Relaxed structures from a DFT study of P on Ga's site at the As core of the 90° Shockley partial in GaAs (F-43m)

They can include metastable forms and reference structures, such as a clean host or a free molecule. Learned potentials proposed many of the starting structures, and made any amorphous part.

The defect in the dipole's cell (As288Ga287P, charge +2), relaxed in r2SCAN:
576
Lattice="19.6274 -19.6999 0.0151 21.968 19.6999 -0.0305 0 0 16.0337" pbc="T T T"
As 20.435 -16.822 0.011
Ga 22.724 -15.985 0.012
As 15.674 -13.541 0.014
As 22.625 -13.532 0.007
Ga 17.995 -12.712 0.013
As 10.981 -10.274 0.019
As 17.968 -10.252 0.008
Ga 20.287 -9.433 0.005
As 20.325 -6.974 0.003
As 27.215 -6.971 -0.001
Ga 22.644 -6.15 -0.001
Ga 29.519 -6.165 0.02
Ga 8.6 -6.133 0.015
Ga 15.701 -6.149 0.001
As 36.213 -3.774 -0.006
As 8.509 -3.669 0.019
As 15.825 -3.689 -0.003
As 29.606 -3.703 0.02
Ga 3.814 -2.873 0.013
Ga 18.186 -2.873 -0.001
As 18.521 -0.426 -0.003
Ga 1.112 0.423 0.014
Ga 35.839 0.371 -0.014
As 35.43 2.815 0.032
As 21.14 2.873 -0.01
As 14.349 3.002 -0.006
Ga 37.746 3.701 -0.002
Ga 16.64 3.755 -0.007
As 30.617 6.044 -0.002
As 16.707 6.189 0.003
As 23.582 6.164 -0.009
Ga 32.941 6.931 0
Ga 19.003 6.995 -0.006
Ga 25.913 6.972 -0.008
As 12.132 9.419 -0.013
As 19.023 9.441 0.001
As 25.949 9.434 -0.006
Ga 14.428 10.217 0.023
Ga 28.277 10.246 0.003
Ga 21.321 10.267 -0.008
As 21.281 12.723 -0.007
As 28.251 12.715 -0.008
Ga 16.679 13.478 -0.01
Ga 23.585 13.542 -0.012
As 23.476 16 -0.019
Ga 18.839 16.806 -0.016
As 3.465 -0.418 0.063
Ga 7.895 0.425 0.072
Ga 30.6 3.534 0.061
As 14.397 12.656 0.064
Ga 13.895 0.619 0.243
Ga 31.904 -2.866 0.275
As 32.65 -0.519 0.83
Ga 11.619 0.618 1.336
Ga 12.175 -6.07 1.946
As 12.234 -3.581 1.862
As 28.821 -0.473 1.939
Ga 24.33 0.427 1.921
As 10.964 2.937 1.903
Ga 8.701 7.02 1.949
As 16.982 -16.822 2.016
Ga 19.284 -15.984 2.016
As 19.169 -13.533 2.012
As 26.044 -13.499 1.99
Ga 14.47 -12.75 2.02
Ga 21.473 -12.71 2.009
As 14.467 -10.267 2.01
As 21.439 -10.256 2.006
As 28.308 -10.25 1.99
Ga 30.616 -9.495 2
Ga 9.817 -9.409 2.024
Ga 16.801 -9.437 2.014
Ga 23.741 -9.428 2.005
As 30.612 -7.069 2.006
As 16.841 -6.967 2.018
As 23.77 -6.977 2.003
As 9.828 -6.913 2.014
Ga 19.178 -6.154 2.009
Ga 26.076 -6.169 1.998
As 5.025 -3.678 2.025
As 19.305 -3.692 2.013
As 26.168 -3.714 1.994
Ga 21.644 -2.858 1.995
Ga 28.471 -2.924 2.005
Ga 14.671 -2.826 1.98
As 34.849 -0.662 1.966
As 21.969 -0.41 1.973
Ga 17.48 0.429 2.015
Ga 39.264 0.424 1.966
As 4.237 2.875 2.001
As 17.711 2.878 1.999
As 24.636 2.873 1.975
Ga 34.139 3.56 2.03
Ga 20.02 3.706 1.994
Ga 27.011 3.665 1.988
Ga 6.488 3.766 1.964
Ga 13.211 3.827 1.976
As 27.09 6.133 1.987
As 34.103 6.063 2.002
As 13.267 6.242 2.002
As 20.126 6.159 1.998
Ga 29.447 6.909 2.015
Ga 15.575 6.99 2.007
Ga 22.435 6.99 1.995
As 15.579 9.425 2.022
As 22.471 9.448 1.998
As 29.468 9.406 1.999
Ga 17.87 10.246 2.005
Ga 24.787 10.269 1.995
As 17.83 12.694 2.006
As 24.761 12.731 1.994
Ga 20.116 13.527 1.998
Ga 27.08 13.558 1.997
As 20.002 15.982 1.988
Ga 22.285 16.815 1.981
As 21.966 19.273 1.977
Ga 32.896 -6.285 2.116
Ga 35.161 -3.073 2.073
Ga 7.344 -2.811 2.061
As 15.175 -0.406 2.061
Ga 4.637 0.431 2.06
As 31.707 2.738 2.13
As 32.883 -3.861 2.245
As 7.026 -0.354 2.201
Ga 31.094 0.328 2.474
As 11.758 -0.371 3.67
Ga 11.171 -2.771 3.918
Ga 27.653 0.399 3.884
Ga 9.855 3.813 3.935
As 9.844 6.239 3.947
As 20.437 -16.823 4.021
Ga 22.725 -15.986 4.019
As 15.684 -13.54 4.018
As 22.616 -13.539 4.014
Ga 18.003 -12.714 4.016
Ga 24.905 -12.714 4.008
As 10.982 -10.267 4.025
As 17.974 -10.256 4.013
As 24.865 -10.271 4.007
Ga 27.16 -9.472 3.998
Ga 13.305 -9.395 4.005
Ga 20.291 -9.437 4.01
As 20.328 -6.98 4.008
As 27.16 -7.041 4.003
As 13.324 -6.905 3.985
Ga 29.469 -6.327 4.007
Ga 22.641 -6.152 4.004
Ga 15.68 -6.116 4.018
Ga 8.672 -6.024 4.024
As 29.465 -3.914 3.992
As 22.757 -3.696 3.999
As 15.774 -3.647 4.028
As 8.693 -3.511 4.029
Ga 3.788 -2.887 4.019
Ga 18.156 -2.853 4.011
Ga 25.072 -2.874 3.992
As 3.451 -0.429 4.018
As 25.346 -0.422 3.962
As 38.162 -0.431 3.968
Ga 1.124 0.425 3.998
Ga 20.856 0.427 4.002
Ga 35.814 0.412 3.968
As 28.148 2.825 4.012
As 35.436 2.849 4.008
As 14.288 2.884 3.962
As 21.148 2.876 3.994
As 7.572 2.993 3.989
Ga 16.586 3.697 4
Ga 23.483 3.707 3.982
Ga 37.761 3.704 3.986
As 16.681 6.148 4.01
As 23.593 6.167 3.991
Ga 32.941 6.941 4.006
Ga 12.136 7.024 4.004
Ga 18.983 6.969 4.002
Ga 25.925 6.987 3.988
As 12.129 9.448 4.008
As 19.011 9.42 4.005
As 25.968 9.456 3.993
Ga 14.441 10.195 4.038
Ga 21.31 10.253 4.003
Ga 28.302 10.285 3.995
As 21.273 12.709 4.002
As 28.306 12.773 3.992
Ga 16.705 13.455 4.041
Ga 23.575 13.531 3.996
As 23.457 15.987 3.989
Ga 18.877 16.812 4.006
As 36.278 -3.807 4.08
As 18.5 -0.406 4.057
Ga 14.06 0.42 4.056
Ga 30.568 3.609 4.102
As 30.598 6.094 4.06
As 14.428 12.621 4.075
Ga 31.681 -3.046 4.236
Ga 8.049 0.608 4.265
As 31.144 -0.651 4.784
Ga 10.318 0.61 5.349
As 28.833 -0.626 5.76
As 10.942 2.93 5.915
As 16.97 -16.823 6.027
Ga 19.277 -15.989 6.026
As 19.164 -13.536 6.024
As 26.042 -13.5 6.024
Ga 14.512 -12.701 6.019
Ga 21.469 -12.717 6.021
As 21.431 -10.264 6.018
As 28.308 -10.255 6.002
As 14.487 -10.234 6.007
Ga 30.611 -9.48 6.029
Ga 9.817 -9.401 6.026
Ga 16.817 -9.424 6.015
Ga 23.732 -9.441 6.01
As 30.606 -7.053 6.033
As 16.853 -6.963 6.01
As 23.753 -6.993 6.011
As 9.829 -6.909 6.027
Ga 19.186 -6.152 6.011
Ga 26.058 -6.203 6.007
Ga 12.174 -6.065 6.008
As 26.122 -3.758 6.005
As 5.002 -3.704 6.016
As 19.308 -3.694 6.006
As 12.227 -3.572 6.004
Ga 28.42 -3.028 5.973
Ga 35.091 -2.951 6.033
Ga 21.644 -2.863 6.003
Ga 7.313 -2.834 6.016
As 34.811 -0.485 5.958
As 21.959 -0.415 6.001
Ga 4.478 0.431 6.046
Ga 24.278 0.443 5.972
Ga 39.301 0.427 5.967
As 4.231 2.884 6.011
As 17.694 2.871 6.008
As 24.609 2.885 5.994
Ga 13.232 3.729 5.973
Ga 20.014 3.695 5.998
Ga 26.967 3.703 5.979
Ga 34.248 3.692 6.03
Ga 6.496 3.764 6.019
As 13.256 6.172 5.993
As 20.122 6.153 6.006
As 27.072 6.163 5.999
As 34.159 6.153 6.008
Ga 8.705 7.01 5.968
Ga 15.557 6.964 6.017
Ga 22.435 6.98 5.997
Ga 29.415 6.977 6.026
As 15.577 9.401 6.038
As 22.469 9.438 6.005
As 29.455 9.451 6.012
Ga 17.875 10.212 6.02
Ga 24.785 10.256 6
As 17.852 12.652 6.03
As 24.752 12.717 6
Ga 20.126 13.524 6.012
Ga 27.071 13.535 5.994
As 20.026 15.981 6.011
Ga 22.304 16.82 6.004
As 22.012 19.282 5.988
Ga 32.905 -6.297 6.088
Ga 14.638 -2.794 6.056
As 6.775 -0.414 6.1
Ga 17.33 0.428 6.063
As 31.92 2.824 6.115
As 32.878 -3.866 6.164
As 14.932 -0.341 6.193
Ga 32.575 0.443 6.418
As 10.189 -0.399 7.673
Ga 27.839 0.424 7.847
Ga 10.827 -2.796 7.92
As 25.46 -0.417 7.918
Ga 35.935 0.39 7.915
Ga 9.869 3.781 7.933
As 20.438 -16.823 8.033
Ga 22.726 -15.987 8.031
As 15.683 -13.53 8.028
As 22.623 -13.534 8.025
Ga 18.003 -12.707 8.029
Ga 24.904 -12.674 8.017
As 10.981 -10.255 8.034
As 17.97 -10.248 8.025
As 24.878 -10.233 8.016
Ga 13.314 -9.42 8.014
Ga 20.289 -9.431 8.022
Ga 27.182 -9.434 8.006
As 20.322 -6.973 8.021
As 27.201 -6.988 8.013
As 13.354 -6.945 7.993
Ga 22.639 -6.151 8.016
Ga 29.506 -6.204 8.029
Ga 8.6 -6.13 8.033
Ga 15.703 -6.145 8.018
As 36.238 -3.796 8.019
As 8.509 -3.666 8.036
As 15.825 -3.686 8.015
As 22.755 -3.691 8.012
As 29.559 -3.748 8.015
Ga 3.818 -2.876 8.037
Ga 18.186 -2.871 8.018
Ga 25.073 -2.862 7.999
As 18.518 -0.425 8.015
As 38.235 -0.437 7.986
Ga 20.844 0.428 7.995
As 35.454 2.827 8.018
As 7.623 2.89 8.002
As 21.136 2.874 8.006
As 28.173 2.86 7.954
As 14.35 3.002 8.011
Ga 30.577 3.635 8.04
Ga 23.468 3.712 7.997
Ga 37.764 3.714 8.009
Ga 16.641 3.755 8.012
As 30.597 6.114 8.02
As 9.838 6.211 7.966
As 16.708 6.188 8.023
As 23.58 6.166 8.007
Ga 12.137 6.986 7.995
Ga 19.005 6.991 8.016
Ga 25.91 6.978 8.006
Ga 32.938 6.958 8.005
As 12.133 9.415 8.004
As 19.025 9.436 8.029
As 25.947 9.439 8.01
Ga 14.432 10.203 8.042
Ga 21.323 10.264 8.014
Ga 28.274 10.255 8.02
As 21.285 12.72 8.019
As 28.25 12.722 8.01
Ga 16.692 13.462 8.018
Ga 23.588 13.54 8.011
As 23.48 15.997 8.011
Ga 18.858 16.799 8.01
As 3.471 -0.42 8.093
Ga 1.122 0.423 8.054
Ga 7.894 0.423 8.086
As 14.409 12.639 8.082
Ga 31.871 -3.036 8.212
Ga 13.897 0.619 8.262
As 32.442 -0.644 8.673
Ga 11.622 0.618 9.348
As 34.7 -0.617 9.776
As 12.234 -3.578 9.88
As 28.735 -0.465 9.901
Ga 24.312 0.43 9.94
As 10.965 2.936 9.92
As 16.988 -16.817 10.034
Ga 19.291 -15.981 10.037
As 19.17 -13.531 10.031
As 26.044 -13.5 10.008
Ga 14.473 -12.745 10.031
Ga 21.474 -12.708 10.027
As 14.467 -10.263 10.026
As 21.439 -10.255 10.024
As 28.306 -10.253 10.007
Ga 30.615 -9.503 10.018
Ga 9.817 -9.405 10.044
Ga 16.801 -9.435 10.031
Ga 23.741 -9.428 10.023
As 30.605 -7.077 10.021
As 16.841 -6.966 10.036
As 23.768 -6.977 10.019
As 9.829 -6.91 10.033
Ga 19.178 -6.154 10.028
Ga 26.073 -6.17 10.012
Ga 12.176 -6.067 9.965
As 5.028 -3.679 10.048
As 19.303 -3.693 10.032
As 26.161 -3.713 10.004
Ga 35.109 -3.033 10.03
Ga 21.642 -2.859 10.017
Ga 28.464 -2.929 10.007
Ga 14.671 -2.826 9.999
As 21.958 -0.409 9.995
Ga 17.482 0.428 10.037
Ga 39.251 0.429 10.019
As 4.239 2.875 10.021
As 17.712 2.878 10.018
As 24.627 2.875 9.991
Ga 34.157 3.583 10.003
Ga 20.021 3.704 10.015
Ga 26.998 3.674 9.983
Ga 6.489 3.765 9.981
Ga 13.211 3.826 9.993
As 27.084 6.141 10.003
As 34.1 6.077 10.003
As 13.268 6.242 10.021
As 20.128 6.156 10.019
Ga 29.433 6.935 10.038
Ga 8.701 7.018 9.967
Ga 15.575 6.99 10.028
Ga 22.437 6.988 10.014
As 15.578 9.425 10.047
As 22.474 9.445 10.019
As 29.463 9.423 10.024
Ga 17.87 10.247 10.032
Ga 24.789 10.267 10.016
As 17.828 12.698 10.04
As 24.764 12.729 10.016
Ga 20.116 13.527 10.023
Ga 27.083 13.557 10.019
As 20 15.983 10.022
Ga 22.284 16.816 10.011
As 21.957 19.273 10.017
Ga 32.893 -6.312 10.126
Ga 7.347 -2.812 10.081
As 15.177 -0.405 10.081
Ga 4.643 0.431 10.084
As 31.698 2.794 10.08
As 32.864 -3.882 10.236
As 7.031 -0.355 10.219
Ga 30.979 0.44 10.26
As 11.755 -0.37 11.687
Ga 11.171 -2.771 11.936
Ga 27.643 0.406 11.892
Ga 35.615 0.419 11.923
As 20.44 -16.821 12.041
Ga 22.728 -15.983 12.038
As 15.674 -13.544 12.032
As 22.618 -13.536 12.032
Ga 17.997 -12.717 12.033
Ga 24.907 -12.711 12.025
As 10.981 -10.277 12.042
As 17.971 -10.259 12.031
As 24.868 -10.266 12.024
Ga 27.163 -9.465 12.014
Ga 13.303 -9.401 12.023
Ga 20.29 -9.439 12.028
As 20.329 -6.981 12.026
As 27.163 -7.031 12.018
As 13.323 -6.909 12.003
Ga 29.473 -6.315 12.022
Ga 22.643 -6.151 12.023
Ga 15.679 -6.119 12.037
Ga 8.674 -6.027 12.044
As 29.467 -3.894 12.002
As 22.763 -3.696 12.018
As 15.774 -3.649 12.047
As 8.695 -3.513 12.048
Ga 3.79 -2.885 12.04
Ga 18.156 -2.854 12.032
Ga 25.081 -2.874 12.012
As 3.452 -0.428 12.04
As 25.342 -0.421 11.977
As 38.028 -0.427 11.97
Ga 1.125 0.427 12.024
Ga 20.86 0.425 12.029
As 28.13 2.829 12.011
As 14.289 2.884 11.98
As 21.15 2.873 12.015
As 35.42 2.861 11.994
As 7.575 2.994 12.006
Ga 16.587 3.696 12.018
Ga 23.485 3.705 12.003
Ga 37.763 3.701 11.996
Ga 9.858 3.815 11.952
As 16.682 6.147 12.03
As 9.845 6.241 11.965
As 23.594 6.165 12.012
Ga 32.942 6.927 12.021
Ga 12.137 7.027 12.022
Ga 18.984 6.968 12.021
Ga 25.926 6.984 12.009
As 19.012 9.419 12.027
As 12.127 9.452 12.028
As 25.97 9.453 12.014
Ga 21.311 10.253 12.022
Ga 28.303 10.284 12.023
As 21.274 12.709 12.023
As 28.308 12.772 12.016
Ga 23.576 13.53 12.017
As 23.459 15.987 12.012
Ga 18.839 16.826 12.019
As 36.215 -3.741 12.076
As 18.503 -0.408 12.079
Ga 14.058 0.421 12.074
Ga 30.541 3.596 12.073
As 30.597 6.083 12.072
Ga 14.437 10.206 12.059
As 14.413 12.638 12.104
Ga 16.678 13.498 12.051
Ga 31.692 -3.045 12.227
Ga 8.053 0.61 12.281
As 31.146 -0.587 12.529
Ga 10.323 0.613 13.372
As 28.904 -0.59 13.73
As 10.943 2.933 13.933
As 16.957 -16.82 14.042
Ga 19.27 -15.99 14.042
As 19.16 -13.537 14.041
As 26.044 -13.497 14.041
Ga 14.498 -12.724 14.038
Ga 21.467 -12.715 14.038
As 14.478 -10.251 14.024
As 21.435 -10.26 14.035
As 28.308 -10.25 14.02
Ga 30.608 -9.472 14.047
Ga 9.819 -9.414 14.046
Ga 16.81 -9.433 14.033
Ga 23.737 -9.433 14.027
As 16.851 -6.971 14.027
As 23.766 -6.983 14.028
As 9.829 -6.919 14.045
Ga 19.185 -6.155 14.028
Ga 26.073 -6.186 14.027
Ga 12.173 -6.07 14.026
As 5.005 -3.705 14.034
As 19.312 -3.697 14.024
As 26.157 -3.737 14.022
As 12.226 -3.576 14.022
Ga 28.467 -2.999 14.006
Ga 21.65 -2.865 14.022
Ga 7.316 -2.836 14.033
As 21.975 -0.417 14.025
As 34.599 -0.413 14.001
Ga 24.302 0.438 14.003
Ga 39.234 0.426 13.962
As 4.235 2.887 14.028
As 17.695 2.869 14.025
As 24.617 2.882 14.014
Ga 34.26 3.64 14.047
Ga 13.234 3.732 13.99
Ga 20.016 3.694 14.017
Ga 26.975 3.695 14.001
Ga 6.499 3.767 14.037
As 34.141 6.112 14.027
As 13.256 6.175 14.011
As 20.123 6.151 14.023
As 27.077 6.154 14.02
Ga 8.707 7.015 13.985
Ga 15.556 6.969 14.034
Ga 22.436 6.979 14.016
As 22.47 9.437 14.022
As 29.46 9.429 14.033
Ga 17.868 10.228 14.03
Ga 24.786 10.254 14.019
As 17.837 12.675 14.033
As 24.755 12.715 14.017
Ga 20.116 13.532 14.024
Ga 27.072 13.535 14.013
As 20.004 15.99 14.017
Ga 22.287 16.826 14.012
As 21.967 19.285 13.988
As 30.596 -7.042 14.054
Ga 32.883 -6.265 14.114
Ga 35.007 -2.936 14.053
Ga 14.637 -2.796 14.073
As 6.783 -0.414 14.117
Ga 4.486 0.435 14.061
Ga 17.329 0.427 14.081
As 31.923 2.731 14.066
Ga 29.425 6.948 14.055
As 15.574 9.409 14.056
As 32.806 -3.824 14.222
As 14.93 -0.343 14.21
P 32.303 0.323 14.346
As 10.19 -0.4 15.694
Ga 10.828 -2.799 15.937
As 25.511 -0.423 15.94
Ga 27.911 0.415 15.911
Ga 24.906 -12.669 16.034
As 24.884 -10.226 16.033
Ga 13.311 -9.431 16.032
Ga 27.188 -9.42 16.024
As 13.352 -6.953 16.009
As 22.767 -3.69 16.028
Ga 25.091 -2.864 16.019
As 38.176 -0.435 15.975
Ga 20.849 0.427 16.012
As 28.183 2.848 15.981
As 7.625 2.892 16.02
Ga 23.474 3.71 16.018
Ga 9.87 3.784 15.95
As 9.839 6.213 15.983
Ga 12.138 6.991 16.012
